Relaxed structures: Cmcm Gd3NbO7(100) on I-42d CuGaS2(110)

1 cell of Gd3NbO7(100) on 2 of CuGaS2(110), with [001] along [1-10]; the film is strained by −0.1% and −0.8% in the plane and +1.0% along its normal. The learned potential PET-MAD placed the film on the substrate, for up to three pairs of terminations. DFT then relaxed up to 6 Å on each side of the interface, with the rest of the substrate held and the rest of the film rigid, and the same atoms of each slab alone.

The strained slab of Cmcm Gd3NbO7(100) alone (30 Gd, 10 Nb and 70 O atoms), relaxed in r2SCAN+rVV10:
110
Lattice="4.3727 6.0972 0 -8.5019 6.0972 0 0 0 32" pbc="T T F"
O -5.538 8.705 6.395
Gd -4.605 6.939 6.701
O -3.583 2.585 6.768
Gd 0.767 6.486 6.758
O -1.11 5.471 6.944
O -2.865 7.593 7.814
O 2.112 5.601 8.124
O -3.517 5.001 8.334
O -6.009 6.634 8.267
Gd -6.203 9.269 8.394
Nb -3.937 3.103 8.543
O 0.222 2.279 8.628
Nb -1.879 6.142 8.551
O -0.184 7.24 8.646
Gd -8.25 6.14 8.832
O -4.219 10.102 8.841
O -1.091 9.743 9.468
O -2.812 2.567 9.919
O -0.922 5.165 9.996
Gd -4.932 5.911 10.162
Gd 1.202 6.211 10.228
O -2.83 6.815 10.274
Gd -3.093 9.062 10.344
Gd -0.597 2.975 10.502
O -5.3 8.082 10.745
O 1.517 4.064 10.803
O -7.074 5.591 10.784
O 3.373 6.618 10.762
O 0.728 1.904 12.231
O -4.137 5.258 12.219
Gd -1.879 6.058 12.19
O 0.36 6.804 12.226
O -1.857 8.521 12.195
Nb -6.093 9.093 12.199
O -4.42 10.199 12.196
O -1.816 3.716 12.262
Nb -8.281 6.032 12.251
Gd -4.021 3.007 12.493
O 1.499 3.978 13.687
O -7.084 5.468 13.678
O 3.4 6.636 13.685
O -5.183 8.127 13.68
Gd -0.668 2.908 13.967
Gd -3.021 9.202 13.965
Gd -4.918 5.957 14.225
Gd 1.23 6.152 14.229
O -2.833 2.421 14.514
O -0.933 5.077 14.515
O -2.755 7.031 14.512
O -0.85 9.689 14.512
O 0.226 2.278 15.973
Nb -4.032 3.008 15.974
O -3.507 4.953 15.977
O 2.337 5.406 15.974
Gd -8.284 6.052 15.973
Nb -1.845 6.057 15.973
O -6.024 6.702 15.973
O -0.186 7.162 15.971
Gd -6.095 9.099 15.971
O -3.913 9.828 15.974
O -2.833 2.419 17.431
O -0.932 5.079 17.433
O -2.752 7.027 17.44
O -0.851 9.684 17.438
Gd -4.918 5.956 17.72
Gd 1.23 6.153 17.718
Gd -0.667 2.908 17.978
Gd -3.021 9.2 17.983
O 1.496 3.982 18.266
O -7.084 5.47 18.268
O 3.401 6.641 18.265
O -5.184 8.125 18.268
O 0.744 1.904 19.73
Gd -4.032 3.004 19.727
O -1.773 3.654 19.726
O -4.025 5.327 19.726
Nb -8.283 6.056 19.727
Gd -1.844 6.05 19.724
O 0.338 6.78 19.728
O -1.914 8.454 19.728
Nb -6.096 9.106 19.726
O -4.437 10.211 19.724
O 1.551 4.036 21.148
O -7.013 5.572 21.166
O 3.369 6.518 21.195
O -5.206 8.125 21.197
Gd -0.779 2.796 21.518
Gd -2.993 9.345 21.45
O -2.974 2.348 21.748
Gd -4.912 5.935 21.692
Gd 1.22 6.174 21.74
O -0.841 9.719 21.94
O -2.736 7.122 21.991
O -0.911 5.049 22.096
O 0.502 2.129 23.083
Gd -6.082 9.219 23.073
O -3.468 4.972 23.242
O -4.002 9.943 23.233
Nb -1.832 6.199 23.309
Nb -4.006 2.99 23.415
Gd -8.067 6.067 23.468
O 2.06 5.32 23.642
O -0.151 7.153 23.576
O -5.756 6.639 23.759
O -2.412 2.615 24.354
O -5.003 3.619 24.909
Gd -4.483 5.657 25.076
O -2.426 6.381 25.087
Gd 2.07 6.736 25.188
O -0.358 0.313 25.43

The strained slab of Cmcm Gd3NbO7(100) alone (30 Gd, 10 Nb and 70 O atoms), relaxed in r2SCAN+rVV10:
110
Lattice="4.3727 6.0972 0 -8.5019 6.0972 0 0 0 32" pbc="T T F"
Gd -5.619 6.223 6.848
Gd 0.019 6.8 6.849
O -3.779 2.781 7.114
O -1.768 5.59 7.109
O -3.832 7.433 7.107
O -1.815 10.24 7.107
O 1.291 5.884 8.218
O -6.893 7.138 8.216
Nb -2.801 6.512 8.401
Nb -0.613 9.561 8.404
O -4.418 5.364 8.53
O -1.183 7.66 8.529
O -0.604 2.629 8.696
O -4.996 10.395 8.695
Gd 1.451 3.464 8.872
Gd 3.638 6.512 8.874
O -3.835 2.877 10.02
O -1.877 5.608 10.019
O -3.724 7.417 10.018
O -1.767 10.147 10.017
Gd -5.806 6.359 10.239
Gd 0.205 6.665 10.24
Gd -1.697 3.41 10.441
Gd -3.905 9.614 10.441
O 0.614 4.474 10.77
O -8.012 6.049 10.77
O 2.41 6.975 10.77
O -6.215 8.551 10.768
O -0.233 2.365 12.215
O 3.131 4.561 12.214
O -5.017 5.796 12.224
Gd -2.8 6.511 12.165
O -0.582 7.226 12.226
Gd -0.613 9.56 12.182
Nb 1.445 3.459 12.267
O -2.753 4.168 12.262
Nb 3.633 6.505 12.273
O -2.846 8.855 12.262
O 0.543 4.436 13.697
O -8.04 5.925 13.688
O 2.444 7.093 13.695
O -6.139 8.585 13.69
Gd -1.624 3.365 13.977
Gd -3.978 9.659 13.975
Gd -5.875 6.414 14.235
Gd 0.273 6.609 14.24
O -3.79 2.878 14.525
O -1.889 5.534 14.525
O -3.711 7.488 14.523
O -1.807 10.146 14.522
O -0.731 2.735 15.983
Gd 1.45 3.458 15.981
O -4.463 5.41 15.987
O 1.381 5.863 15.985
Nb -2.802 6.514 15.983
Gd 3.635 6.509 15.983
O -6.98 7.16 15.983
O -1.142 7.619 15.981
Nb -0.615 9.562 15.984
O -4.87 10.285 15.985
O -3.789 2.876 17.441
O -1.888 5.536 17.443
O -3.708 7.484 17.45
O -1.807 10.141 17.448
Gd -5.875 6.413 17.73
Gd 0.273 6.61 17.729
Gd -1.624 3.365 17.988
Gd -3.978 9.657 17.993
O 0.54 4.439 18.276
O -8.041 5.926 18.278
O 2.444 7.098 18.276
O -6.14 8.582 18.279
O -0.212 2.361 19.74
Nb 1.449 3.466 19.736
O -2.729 4.111 19.736
O 3.108 4.57 19.734
O -4.982 5.784 19.736
Gd -2.8 6.507 19.735
Nb 3.636 6.513 19.737
O -0.619 7.237 19.738
O -2.87 8.912 19.738
Gd -0.616 9.558 19.737
O 0.613 4.482 21.208
O -8.003 6.05 21.204
O 2.401 6.971 21.207
O -6.215 8.543 21.207
Gd -1.714 3.42 21.539
Gd -3.883 9.601 21.542
Gd -5.798 6.358 21.7
Gd 0.198 6.665 21.701
O -3.827 2.86 21.929
O -1.865 5.601 21.921
O -3.733 7.417 21.916
O -1.771 10.164 21.934
Gd 1.45 3.464 23.067
Gd 3.637 6.511 23.07
O -0.569 2.602 23.204
O -5.027 10.419 23.206
O -4.412 5.364 23.388
O -1.19 7.667 23.388
Nb -2.798 6.515 23.529
Nb -0.605 9.563 23.533
O 1.274 5.893 23.715
O -6.875 7.12 23.715
O -3.783 2.754 24.82
O -1.755 5.603 24.82
O -3.847 7.418 24.823
O -1.794 10.258 24.839
Gd 0.004 6.806 25.048
Gd -5.606 6.215 25.05

The interface (24 Cu, 24 Ga, 30 Gd, 10 Nb, 70 O and 48 S atoms), relaxed in r2SCAN+rVV10:
206
Lattice="4.3727 6.0972 0 -8.5019 6.0972 0 0 0 56" pbc="T T F"
S -3.189 2.337 7.556
S -5.254 8.434 7.556
S -7.486 5.406 7.88
S -1.048 5.406 7.88
Cu -1.369 3.237 8.41
Ga -5.573 6.471 8.401
Ga 0.864 6.471 8.401
Cu -3.434 9.334 8.41
Cu -6.149 8.968 9.578
Cu 0.289 8.968 9.578
S 0.088 2.283 9.788
S -4.242 5.25 9.756
S 2.195 5.25 9.756
Ga -2.126 6.092 9.753
Ga 4.312 6.092 9.753
S -1.976 8.38 9.788
S -3.174 2.287 11.622
Ga -1.013 3.061 11.632
S -7.455 5.346 11.639
S -1.018 5.346 11.639
Cu -5.294 6.093 11.617
Cu 1.143 6.093 11.617
S -5.239 8.384 11.622
Ga -3.078 9.158 11.632
Cu 0 0 13.508
S 0.029 2.285 13.51
Ga -4.251 3.049 13.508
Ga 2.186 3.049 13.508
S -4.22 5.337 13.506
S 2.218 5.337 13.506
Cu -2.065 6.097 13.508
S -2.035 8.382 13.51
S -3.187 2.288 15.386
Cu -1.032 3.049 15.384
S -1.003 5.334 15.382
Ga -5.283 6.097 15.384
Ga 1.154 6.097 15.384
S -5.252 8.385 15.386
Cu -3.097 9.146 15.384
S -3.067 11.431 15.382
Ga 0 0 17.26
S 0.031 2.288 17.258
Cu -4.251 3.049 17.26
Cu 2.186 3.049 17.26
S -4.221 5.334 17.262
S 2.216 5.334 17.262
Ga -2.065 6.097 17.26
S -2.033 8.385 17.258
Ga -1.032 3.049 19.136
S -7.438 5.337 19.137
S -1.001 5.337 19.137
Cu -5.283 6.097 19.136
Cu 1.154 6.097 19.136
S -5.254 8.382 19.134
S 1.183 8.382 19.134
Ga -3.097 9.146 19.136
Cu 0 0 21.011
S 0.029 2.285 21.013
Ga -4.251 3.049 21.011
Ga 2.186 3.049 21.011
S -4.22 5.337 21.01
S 2.218 5.337 21.01
Cu -2.065 6.097 21.011
S -2.035 8.382 21.013
S -3.187 2.288 22.889
Cu -1.032 3.049 22.887
S -1.003 5.334 22.885
Ga -5.283 6.097 22.887
Ga 1.154 6.097 22.887
S -5.252 8.385 22.889
Cu -3.097 9.146 22.887
S -3.067 11.431 22.885
Ga -0.005 0.02 24.73
S 0.004 2.3 24.748
S -4.193 5.299 24.724
S -2.013 8.387 24.749
Cu 2.158 3.046 24.764
S 2.221 5.342 24.777
Ga -2.038 6.099 24.794
Cu 0.175 9.092 24.854
Ga -1.195 3.005 26.574
S -7.446 5.363 26.61
Cu -5.293 6.052 26.581
S -5.228 8.354 26.614
Ga -3.049 9.149 26.637
S -0.927 5.299 26.659
S 1.099 8.264 26.784
Cu 1.31 5.941 26.863
Ga 1.917 3.6 27.782
Cu 3.951 6.197 28.061
S -4 5.307 28.244
S 0.103 2.311 28.427
Cu -1.87 6.276 28.469
S -2.243 8.497 28.587
Ga -0.153 9.28 28.69
S 2.13 5.413 28.971
Gd -5.756 6.585 30.068
Gd -1.718 3.785 30.231
O -3.711 2.724 30.262
O -1.403 5.952 30.393
O -5.657 4.656 30.828
O -3.958 7.096 30.962
O -0.536 2.908 31.733
O -6.79 7.337 31.849
Nb -2.44 6.563 31.93
O -4.554 10.376 31.87
Nb -4.68 3.541 32.009
O -2.959 4.58 31.976
O -1.713 8.342 32.003
O 1.774 5.846 32.13
Gd -0.487 0.387 32.273
Gd 1.827 3.647 32.253
O -5.558 4.433 33.486
O -1.326 5.949 33.481
O -3.59 7.149 33.55
O 0.662 8.707 33.473
Gd -3.332 9.473 33.48
Gd -1.625 3.645 33.691
Gd -5.781 6.683 33.896
Gd 0.81 6.51 33.955
O -1.272 1.446 34.217
O 0.577 4.04 34.215
O -5.532 9.081 34.181
O -3.635 11.704 34.194
Gd -2.511 6.61 35.603
O -2.545 8.949 35.63
Nb -0.425 0.438 35.702
Gd -4.703 3.533 35.691
Nb 1.764 3.49 35.701
O -2.476 4.26 35.679
O 2.284 5.452 35.664
O -4.772 5.886 35.668
O -0.278 7.306 35.724
O -7.237 7.678 35.661
O -1.345 1.419 37.129
O 0.562 4.072 37.131
O -5.511 9.07 37.125
O -3.601 11.723 37.122
Gd 0.882 6.467 37.412
Gd -5.835 6.678 37.41
Gd -1.583 3.63 37.674
Gd -3.37 9.515 37.67
O -5.6 4.465 37.957
O -1.258 6.023 37.96
O -3.693 7.122 37.957
O 0.648 8.675 37.959
Gd -0.41 0.478 39.418
O -0.521 2.82 39.419
Nb -4.665 3.524 39.418
Gd 1.779 3.525 39.416
O -2.994 4.647 39.415
O 1.764 5.823 39.418
Nb -2.479 6.572 39.418
O -6.714 7.322 39.419
O -1.966 8.501 39.422
O -4.431 10.323 39.418
O -5.596 4.467 40.883
O -1.26 6.021 40.878
O -3.689 7.12 40.885
O 0.65 8.675 40.876
Gd -1.584 3.629 41.163
Gd -3.369 9.516 41.165
Gd 0.881 6.467 41.423
Gd -5.834 6.678 41.428
O -1.349 1.417 41.71
O 0.558 4.073 41.71
O -5.509 9.072 41.713
O -3.603 11.723 41.712
Nb -0.414 0.475 43.172
Gd -4.661 3.526 43.171
Nb 1.772 3.524 43.171
O -2.463 4.273 43.172
O 2.285 5.452 43.175
O -4.772 5.869 43.172
Gd -2.472 6.574 43.169
O -0.18 7.275 43.171
O -7.245 7.695 43.169
O -2.487 8.872 43.171
O -1.303 1.463 44.635
O 0.553 4.056 44.634
O -5.522 9.128 44.648
O -3.69 11.681 44.644
Gd 0.786 6.545 44.907
Gd -5.755 6.611 44.929
Gd -3.32 9.483 45.126
Gd -1.674 3.693 45.321
O -5.628 4.423 45.332
O -3.638 7.188 45.311
O -1.309 6.002 45.394
O 0.632 8.703 45.401
Gd -0.35 0.609 46.511
Gd 1.664 3.421 46.507
O -6.805 7.363 46.659
O -3.178 4.766 46.803
O -2.003 8.538 46.801
O -0.438 2.808 46.942
Nb -4.715 3.63 46.949
O 1.771 5.825 46.927
Nb -2.607 6.589 46.942
O -4.456 10.316 47.15
O -1.224 6.157 48.223
O -3.76 7.317 48.235
O 0.526 8.549 48.215
O -5.761 4.476 48.265
Gd -3.162 9.375 48.446
Gd 0.703 6.585 48.557

The strained slab of Cmcm Gd3NbO7(100) alone (30 Gd, 10 Nb and 70 O atoms), relaxed in r2SCAN+rVV10:
110
Lattice="4.3727 6.0972 0 -8.5019 6.0972 0 0 0 32" pbc="T T F"
Gd -5.699 6.575 6.73
Gd -1.804 3.777 6.874
O -1.222 5.863 7.096
O 0.771 8.666 7.086
O -5.49 4.615 7.192
O -3.767 6.99 7.177
O -0.486 2.829 8.192
Nb -4.615 3.408 8.427
Nb -2.352 6.557 8.424
O -6.725 7.311 8.418
O -4.547 10.358 8.379
O -1.789 8.383 8.536
O -2.953 4.602 8.554
O 1.798 5.813 8.7
Gd -0.492 0.37 8.865
Gd 1.843 3.629 8.864
O -5.573 4.432 9.993
O -1.317 5.97 10.048
O -3.636 7.135 9.987
O 0.65 8.71 10.044
Gd -3.299 9.466 10.023
Gd -1.634 3.655 10.264
Gd 0.818 6.516 10.516
Gd -5.761 6.612 10.476
O -1.269 1.455 10.769
O 0.568 4.02 10.768
O -5.523 9.094 10.756
O -3.663 11.689 10.756
Gd -2.502 6.609 12.135
Gd -4.711 3.529 12.15
O -2.461 4.25 12.218
O 2.285 5.458 12.22
O -4.737 5.88 12.24
O -7.232 7.675 12.223
O -2.555 8.928 12.171
Nb -0.398 0.465 12.271
Nb 1.79 3.518 12.264
O -0.275 7.3 12.279
O -1.345 1.414 13.69
O 0.562 4.067 13.692
O -5.511 9.065 13.685
O -3.601 11.719 13.683
Gd 0.882 6.463 13.973
Gd -5.835 6.673 13.971
Gd -1.583 3.625 14.235
Gd -3.37 9.511 14.23
O -5.6 4.461 14.518
O -1.258 6.018 14.521
O -3.693 7.117 14.518
O 0.648 8.67 14.52
Gd -0.41 0.473 15.979
O -0.521 2.815 15.98
Nb -4.665 3.519 15.979
Gd 1.779 3.52 15.977
O -2.994 4.642 15.976
O 1.764 5.818 15.978
Nb -2.479 6.568 15.979
O -6.714 7.317 15.98
O -1.966 8.496 15.982
O -4.431 10.319 15.978
O -5.596 4.463 17.443
O -1.26 6.017 17.439
O -3.689 7.116 17.445
O 0.65 8.67 17.436
Gd -1.584 3.625 17.724
Gd -3.369 9.511 17.726
Gd 0.881 6.462 17.984
Gd -5.834 6.674 17.988
O -1.349 1.412 18.271
O 0.558 4.069 18.271
O -5.509 9.067 18.274
O -3.603 11.719 18.273
Nb -0.414 0.471 19.732
Gd -4.661 3.522 19.732
Nb 1.771 3.519 19.732
O -2.463 4.269 19.733
O 2.285 5.447 19.735
O -4.772 5.864 19.733
Gd -2.472 6.569 19.73
O -0.18 7.27 19.732
O -7.245 7.691 19.729
O -2.487 8.867 19.732
O -1.303 1.458 21.195
O 0.553 4.051 21.195
O -5.522 9.123 21.208
O -3.69 11.677 21.204
Gd 0.786 6.54 21.468
Gd -5.755 6.607 21.489
Gd -3.321 9.479 21.687
Gd -1.674 3.688 21.882
O -5.628 4.418 21.893
O -3.638 7.184 21.872
O -1.309 5.997 21.954
O 0.632 8.699 21.962
Gd -0.35 0.605 23.071
Gd 1.664 3.417 23.067
O -6.805 7.358 23.219
O -3.178 4.761 23.364
O -2.003 8.533 23.361
O -0.438 2.803 23.503
Nb -4.715 3.625 23.509
O 1.771 5.82 23.487
Nb -2.607 6.585 23.502
O -4.456 10.311 23.71
O -5.761 4.471 24.826
O -1.224 6.152 24.783
O -3.76 7.312 24.795
O 0.526 8.544 24.775
Gd -3.162 9.37 25.007
Gd 0.703 6.58 25.118
